Relaxed surfaces of Ru3Ta2Hg2 (I4/mmm)

Miller indices refer to the conventional cell with roughly a = 3.2 Å, c = 23.9 Å. A slab's termination, or an adsorbate's site, needn't be the most stable one. Unless it was free, the lattice is the bulk crystal's, which may come from another functional.

A (001) slab (2 Hg, 3 Ru and 2 Ta atoms), relaxed in r2SCAN:
7
Lattice="3.1641 0 0 0 3.1641 0 0 0 24.7088" pbc="T T F"
Hg 0 0 7.473
Ru 1.582 1.582 9.394
Ta 0 0 10.713
Ru 1.582 1.582 12.354
Ta 0 0 13.996
Ru 1.582 1.582 15.315
Hg 0 0 17.236

A (001) slab with O added as an adsorbate (8 Hg, 1 O, 12 Ru and 8 Ta atoms), relaxed in r2SCAN with the first 16 atoms held:
29
Lattice="6.3281 0 0 0 6.3281 0 0 0 24.7088" pbc="T T F"
Hg 0 0 6.223
Hg 3.164 0 6.223
Hg 0 3.164 6.223
Hg 3.164 3.164 6.223
Ru 1.582 1.582 8.144
Ru 4.746 1.582 8.144
Ru 1.582 4.746 8.144
Ru 4.746 4.746 8.144
Ta 0 0 9.463
Ta 3.164 0 9.463
Ta 0 3.164 9.463
Ta 3.164 3.164 9.463
Ru 1.582 1.582 11.104
Ru 4.746 1.582 11.104
Ru 1.582 4.746 11.104
Ru 4.746 4.746 11.104
Ta 0.006 0.006 12.745
Ta 3.158 0.006 12.745
Ta 0.006 3.158 12.745
Ta 3.158 3.158 12.745
Ru 1.582 1.582 14.09
Ru 4.746 1.582 14.068
Ru 1.582 4.746 14.068
Ru 4.746 4.746 14.056
Hg 3.269 3.269 16.046
Hg 6.223 3.269 16.046
Hg 3.269 6.223 16.046
Hg 6.223 6.223 16.046
O 1.582 1.582 16.235

A (001) slab (8 Hg, 12 Ru and 8 Ta atoms), relaxed in HSE06+D4 with the first 16 atoms held:
28
Lattice="6.3281 0 0 0 6.3281 0 0 0 24.7088" pbc="T T F"
Hg 0 0 6.223
Hg 3.164 0 6.223
Hg 0 3.164 6.223
Hg 3.164 3.164 6.223
Ru 1.582 1.582 8.144
Ru 4.746 1.582 8.144
Ru 1.582 4.746 8.144
Ru 4.746 4.746 8.144
Ta 0 0 9.463
Ta 3.164 0 9.463
Ta 0 3.164 9.463
Ta 3.164 3.164 9.463
Ru 1.582 1.582 11.104
Ru 4.746 1.582 11.104
Ru 1.582 4.746 11.104
Ru 4.746 4.746 11.104
Ta 0 0 12.733
Ta 3.164 0 12.733
Ta 0 3.164 12.733
Ta 3.164 3.164 12.733
Ru 1.582 1.582 14.031
Ru 4.746 1.582 14.031
Ru 1.582 4.746 14.031
Ru 4.746 4.746 14.031
Hg 0 0 15.904
Hg 3.164 0 15.904
Hg 0 3.164 15.904
Hg 3.164 3.164 15.904

A (001) slab with O added as an adsorbate (8 Hg, 1 O, 12 Ru and 8 Ta atoms), relaxed in HSE06+D4 with the first 16 atoms held:
29
Lattice="6.3281 0 0 0 6.3281 0 0 0 24.7088" pbc="T T F"
Hg 0 0 6.223
Hg 3.164 0 6.223
Hg 0 3.164 6.223
Hg 3.164 3.164 6.223
Ru 1.582 1.582 8.144
Ru 4.746 1.582 8.144
Ru 1.582 4.746 8.144
Ru 4.746 4.746 8.144
Ta 0 0 9.463
Ta 3.164 0 9.463
Ta 0 3.164 9.463
Ta 3.164 3.164 9.463
Ru 1.582 1.582 11.104
Ru 4.746 1.582 11.104
Ru 1.582 4.746 11.104
Ru 4.746 4.746 11.104
Ta 3.166 3.168 12.737
Ta 6.324 3.166 12.737
Ta 3.168 6.326 12.736
Ta 6.326 6.324 12.736
Ru 1.581 1.58 14.025
Ru 4.746 1.583 14.023
Ru 1.582 4.745 14.023
Ru 4.747 4.748 14.067
Hg 0.082 0.101 15.945
Hg 3.06 0.081 15.944
Hg 0.1 3.081 15.942
Hg 3.082 3.062 15.941
O 4.749 4.755 16.251
